Relaxed structures: Fm-3m NaCl(110) on Pnnm CaBr2(110)

6 cells of NaCl(110) on 3 of CaBr2(110), with [1-1-1] along [1-10]; the film is strained by −0.8% and −4.4% in the plane and +2.1% along its normal. The learned potential PET-MAD placed the film on the substrate, for up to three pairs of terminations. DFT then relaxed up to 6 Å on each side of the interface, with the rest of the substrate held and the rest of the film rigid, and the same atoms of each slab alone.

The interface (48 Br, 24 Ca, 60 Cl and 60 Na atoms), relaxed in r2SCAN+rVV10:
192
Lattice="0 9.5426 0 -12.9992 0 0 0 0 51.2" pbc="T T F"
Br -8.667 9.337 6.7
Br -4.334 9.337 6.7
Br -0.001 9.337 6.7
Br -10.832 5.943 7.931
Br -6.499 5.943 7.931
Br -2.166 5.943 7.931
Ca -10.834 8.947 8.442
Ca -6.501 8.947 8.442
Ca -2.168 8.947 8.442
Ca -12.998 4.182 8.672
Ca -8.665 4.182 8.672
Ca -4.332 4.182 8.672
Br -10.829 2.339 8.996
Br -6.496 2.339 8.996
Br -2.163 2.339 8.996
Br -8.667 8.627 10.433
Br -4.334 8.627 10.433
Br -0.001 8.627 10.433
Br -8.667 4.705 11.429
Br -4.333 4.705 11.429
Br 0 4.705 11.429
Br -10.833 1.468 13.047
Br -6.5 1.468 13.047
Br -2.167 1.468 13.047
Ca -10.833 4.346 13.291
Ca -6.5 4.346 13.291
Ca -2.167 4.346 13.291
Ca -8.666 9.117 13.291
Ca -4.333 9.117 13.291
Ca 0 9.117 13.291
Br -10.833 7.224 13.535
Br -6.5 7.224 13.535
Br -2.167 7.224 13.535
Br -8.666 4.186 15.193
Br -4.333 4.186 15.193
Br 0 4.186 15.193
Br -8.666 9.49 16.155
Br -4.333 9.49 16.155
Br 0 9.49 16.155
Br -10.833 6.452 17.813
Br -6.5 6.452 17.813
Br -2.167 6.452 17.813
Ca -8.666 4.559 18.057
Ca -4.333 4.559 18.057
Ca 0 4.559 18.057
Ca -10.833 9.33 18.057
Ca -6.5 9.33 18.057
Ca -2.167 9.33 18.057
Br -10.833 2.665 18.302
Br -6.5 2.665 18.302
Br -2.167 2.665 18.302
Br -12.965 8.942 19.872
Br -4.348 9.058 19.927
Br -8.737 9.067 20
Br -4.077 5.335 20.851
Br -12.758 4.79 21.004
Br -8.944 5.093 20.979
Br -6.878 2.029 21.79
Br -1.816 1.398 22.041
Ca -6.446 4.872 22.327
Ca -2.096 4.122 22.469
Ca -4.569 0.457 22.572
Ca -8.746 0.253 22.911
Br -6.575 7.855 22.929
Ca -10.791 4.982 23.364
Br -10.835 7.911 23.495
Br -11.253 2.034 23.893
Br -4.399 3.077 23.959
Ca -0.431 0.024 24.15
Br -2.959 8.195 24.211
Br -8.052 4.591 24.535
Br -0.535 5.248 24.476
Cl -8.117 1.048 25.504
Cl -1.623 1.672 26.143
Na -6.085 3.506 26.345
Na -10.452 0.279 26.428
Na -8.229 6.704 26.424
Na -3.93 0.178 26.515
Na -12.69 3.483 26.506
Cl -10.625 5.161 26.451
Cl -12.703 8.338 26.484
Na -1.907 6.655 26.551
Cl -6.012 8.117 26.601
Cl -3.962 5.078 26.671
Na -7.193 0.206 28.295
Cl -11.503 1.884 28.388
Cl -5.078 1.867 28.352
Na -2.901 3.458 28.408
Na -9.479 3.606 28.412
Cl -7.263 5 28.429
Na -11.609 6.682 28.435
Cl -9.418 8.243 28.413
Na -0.721 0.332 28.454
Cl -0.729 5.038 28.516
Na -5.043 6.616 28.512
Cl -2.848 8.273 28.549
Cl -8.315 1.88 30.347
Na -10.458 0.284 30.444
Na -4.007 0.302 30.449
Cl -1.815 1.891 30.431
Na -6.146 3.46 30.418
Na -8.305 6.649 30.427
Na -12.639 3.472 30.467
Cl -3.981 5.037 30.514
Cl -10.492 5.083 30.472
Na -1.816 6.644 30.477
Cl -12.637 8.262 30.465
Cl -6.164 8.251 30.485
Na -7.231 0.292 32.459
Na -0.732 0.292 32.459
Cl -11.565 1.883 32.459
Cl -5.065 1.883 32.459
Na -9.398 3.473 32.459
Na -2.898 3.473 32.459
Cl -7.231 5.064 32.459
Cl -0.732 5.064 32.459
Na -11.565 6.654 32.459
Na -5.065 6.654 32.459
Cl -9.398 8.245 32.459
Cl -2.898 8.245 32.459
Na -10.481 0.292 34.462
Na -3.982 0.292 34.462
Cl -8.315 1.883 34.462
Cl -1.815 1.883 34.462
Na -12.648 3.473 34.462
Na -6.148 3.473 34.462
Cl -10.481 5.064 34.462
Cl -3.982 5.064 34.462
Na -8.315 6.654 34.462
Na -1.815 6.654 34.462
Cl -12.648 8.245 34.462
Cl -6.148 8.245 34.462
Na -7.231 0.292 36.466
Na -0.732 0.292 36.466
Cl -11.565 1.883 36.466
Cl -5.065 1.883 36.466
Na -9.398 3.473 36.466
Na -2.898 3.473 36.466
Cl -7.231 5.064 36.466
Cl -0.732 5.064 36.466
Na -11.565 6.654 36.466
Na -5.065 6.654 36.466
Cl -9.398 8.245 36.466
Cl -2.898 8.245 36.466
Na -10.481 0.292 38.47
Na -3.982 0.292 38.47
Cl -8.315 1.883 38.47
Cl -1.815 1.883 38.47
Na -12.648 3.473 38.47
Na -6.148 3.473 38.47
Cl -10.481 5.064 38.47
Cl -3.982 5.064 38.47
Na -8.315 6.654 38.47
Na -1.815 6.654 38.47
Cl -12.648 8.245 38.47
Cl -6.148 8.245 38.47
Na -7.232 0.295 40.439
Na -0.733 0.295 40.439
Na -9.399 3.476 40.439
Na -2.899 3.476 40.439
Na -11.565 6.657 40.439
Na -5.066 6.657 40.439
Cl -11.563 1.883 40.492
Cl -5.063 1.883 40.492
Cl -7.229 5.064 40.492
Cl -0.73 5.064 40.492
Cl -9.396 8.245 40.492
Cl -2.896 8.245 40.492
Cl -8.313 1.886 42.439
Cl -1.813 1.886 42.439
Cl -10.48 5.067 42.439
Cl -3.98 5.067 42.439
Cl -12.646 8.248 42.439
Cl -6.146 8.248 42.439
Na -10.48 0.294 42.551
Na -3.98 0.294 42.551
Na -12.646 3.475 42.551
Na -6.147 3.475 42.551
Na -8.313 6.656 42.551
Na -1.814 6.656 42.551
Na -7.23 0.295 44.306
Na -0.731 0.295 44.306
Na -9.397 3.476 44.306
Na -2.897 3.476 44.306
Na -11.563 6.657 44.306
Na -5.064 6.657 44.306
Cl -11.561 1.885 44.518
Cl -5.061 1.885 44.518
Cl -7.228 5.066 44.518
Cl -0.728 5.066 44.518
Cl -9.394 8.246 44.518
Cl -2.895 8.246 44.518

The strained slab of Fm-3m NaCl(110) alone (60 Cl and 60 Na atoms), relaxed in r2SCAN+rVV10:
120
Lattice="0 9.5426 0 -12.9992 0 0 0 0 32" pbc="T T F"
Cl -8.316 1.885 6.947
Cl -1.816 1.885 6.947
Cl -10.482 5.065 6.947
Cl -3.983 5.065 6.947
Cl -12.649 8.246 6.947
Cl -6.149 8.246 6.947
Na -10.484 0.295 7.157
Na -3.985 0.295 7.157
Na -12.651 3.476 7.157
Na -6.151 3.476 7.157
Na -8.318 6.657 7.157
Na -1.818 6.657 7.157
Na -7.234 0.295 8.913
Na -0.734 0.295 8.913
Na -9.4 3.476 8.913
Na -2.901 3.476 8.913
Na -11.567 6.657 8.913
Na -5.067 6.657 8.913
Cl -11.567 1.886 9.025
Cl -5.068 1.886 9.025
Cl -7.234 5.067 9.025
Cl -0.735 5.067 9.025
Cl -9.401 8.248 9.025
Cl -2.901 8.248 9.025
Na -10.485 0.295 11.022
Na -3.985 0.295 11.022
Cl -8.317 1.884 10.974
Cl -1.817 1.884 10.974
Na -12.652 3.476 11.022
Na -6.152 3.476 11.022
Cl -10.483 5.065 10.974
Cl -3.984 5.065 10.974
Na -8.319 6.657 11.022
Na -1.819 6.657 11.022
Cl -12.65 8.246 10.974
Cl -6.15 8.246 10.974
Na -7.234 0.293 12.994
Na -0.735 0.293 12.994
Cl -11.568 1.884 12.994
Cl -5.068 1.884 12.994
Na -9.401 3.474 12.994
Na -2.901 3.474 12.994
Cl -7.234 5.065 12.994
Cl -0.735 5.065 12.994
Na -11.568 6.655 12.994
Na -5.068 6.655 12.994
Cl -9.401 8.246 12.994
Cl -2.901 8.246 12.994
Na -10.484 0.293 14.998
Na -3.985 0.293 14.998
Cl -8.318 1.884 14.998
Cl -1.818 1.884 14.998
Na -12.651 3.474 14.998
Na -6.151 3.474 14.998
Cl -10.484 5.065 14.998
Cl -3.985 5.065 14.998
Na -8.318 6.655 14.998
Na -1.818 6.655 14.998
Cl -12.651 8.246 14.998
Cl -6.151 8.246 14.998
Na -7.234 0.293 17.001
Na -0.735 0.293 17.001
Cl -11.568 1.884 17.001
Cl -5.068 1.884 17.001
Na -9.401 3.474 17.001
Na -2.901 3.474 17.001
Cl -7.234 5.065 17.001
Cl -0.735 5.065 17.001
Na -11.568 6.655 17.001
Na -5.068 6.655 17.001
Cl -9.401 8.246 17.001
Cl -2.901 8.246 17.001
Na -10.484 0.293 19.005
Na -3.985 0.293 19.005
Cl -8.318 1.884 19.005
Cl -1.818 1.884 19.005
Na -12.651 3.474 19.005
Na -6.151 3.474 19.005
Cl -10.484 5.065 19.005
Cl -3.985 5.065 19.005
Na -8.318 6.655 19.005
Na -1.818 6.655 19.005
Cl -12.651 8.246 19.005
Cl -6.151 8.246 19.005
Na -7.235 0.296 20.974
Na -0.736 0.296 20.974
Cl -11.566 1.884 21.027
Cl -5.066 1.884 21.027
Na -9.402 3.477 20.974
Na -2.902 3.477 20.974
Cl -7.232 5.065 21.027
Cl -0.733 5.065 21.027
Na -11.568 6.658 20.974
Na -5.069 6.658 20.974
Cl -9.399 8.245 21.027
Cl -2.899 8.245 21.027
Cl -8.316 1.887 22.974
Cl -1.816 1.887 22.974
Cl -10.483 5.068 22.974
Cl -3.983 5.068 22.974
Cl -12.649 8.249 22.974
Cl -6.149 8.249 22.974
Na -10.483 0.295 23.086
Na -3.983 0.295 23.086
Na -12.649 3.476 23.086
Na -6.15 3.476 23.086
Na -8.316 6.657 23.086
Na -1.817 6.657 23.086
Na -7.233 0.296 24.841
Na -0.734 0.296 24.841
Na -9.4 3.477 24.841
Na -2.9 3.477 24.841
Na -11.566 6.658 24.841
Na -5.067 6.658 24.841
Cl -11.564 1.886 25.053
Cl -5.064 1.886 25.053
Cl -7.231 5.067 25.053
Cl -0.731 5.067 25.053
Cl -9.397 8.247 25.053
Cl -2.898 8.247 25.053
